Relaxed point defects in SiNaBa4S4 (I-4)

Each is one defect in a periodic cell, named by the atoms that it adds and removes. Nearby atoms may have rearranged, and its site needn't be the most stable one. Unless it was free, the lattice is the bulk crystal's, which may come from another functional.

One S vacancy (Ba32Na8S31Si8, net moment 0.9 μB), relaxed in r2SCAN:
79
Lattice="0 0 12.6684 14.1539 0 12.6684 0 14.1539 12.6684" pbc="T T T"
Ba 2.036 0.674 4.682
S 2.163 0.776 7.817
Ba 3.626 3.565 7.768
S 6.399 2.131 7.914
S 0.708 4.958 7.946
Na 2.548 0.884 10.727
S 3.582 3.612 10.929
Ba 5.05 6.4 10.987
S 9.209 0.671 11.093
Ba 6.376 2.127 11.068
Ba 0.756 4.924 11.103
S 2.09 7.805 11.074
Si 1.166 0.358 13.535
Ba 3.441 3.489 14.098
S 4.89 6.301 14.139
Ba 9.226 0.765 14.22
S 0.661 4.978 14.236
S 6.358 2.131 14.286
Ba 7.736 5.05 14.337
Ba 2.194 7.737 14.268
Ba 6.414 9.097 14.34
S 10.542 3.598 14.404
S 3.603 10.542 14.427
Na 13.269 2.532 14.62
Na 1.031 11.739 14.69
Na 9.63 7.97 17.044
Na 4.526 6.175 17.063
S 3.48 3.466 17.254
S 9.209 0.714 17.381
Ba 0.695 4.942 17.406
S 12.033 6.423 17.395
S 2.106 7.763 17.404
S 4.958 13.431 17.387
Ba 6.319 2.157 17.455
S 13.374 2.172 17.522
S 0.786 11.96 17.532
Ba 10.578 3.624 17.575
Ba 3.602 10.513 17.593
Si 7.447 5.919 18.136
Si 6.711 8.248 18.134
Si 5.913 6.716 19.85
Si 8.24 7.452 19.851
Ba 10.506 10.587 20.423
Ba 11.981 6.303 20.546
Ba 9.202 0.692 20.599
Ba 2.187 7.821 20.556
S 13.436 9.196 20.623
S 7.749 12.016 20.578
Ba 4.949 13.459 20.606
Ba 13.472 2.027 20.658
S 10.682 3.486 20.744
Ba 0.683 12.14 20.682
S 3.46 10.662 20.76
Na 7.955 4.525 20.945
Na 6.184 9.627 20.957
Na 11.6 13.259 23.385
S 10.574 10.542 23.597
S 12.033 6.383 23.729
Ba 9.091 7.751 23.65
Ba 13.378 9.226 23.705
Ba 7.761 12.03 23.725
S 4.942 13.479 23.768
Ba 10.627 3.445 23.887
S 7.85 4.91 23.868
S 6.294 9.245 23.875
Ba 3.503 10.71 23.913
Si 13.76 1.082 24.492
Si 0.386 12.922 24.528
Si 13.004 13.727 26.246
Ba 10.636 10.684 26.749
S 9.282 7.871 26.799
Ba 11.983 6.297 26.929
S 7.815 12.012 26.95
Ba 4.935 13.391 26.895
S 10.703 10.673 29.887
Ba 12.131 13.482 30
Ba 7.842 11.998 30.123
Ba 13.469 9.205 30.166
S 11.985 13.363 33.141
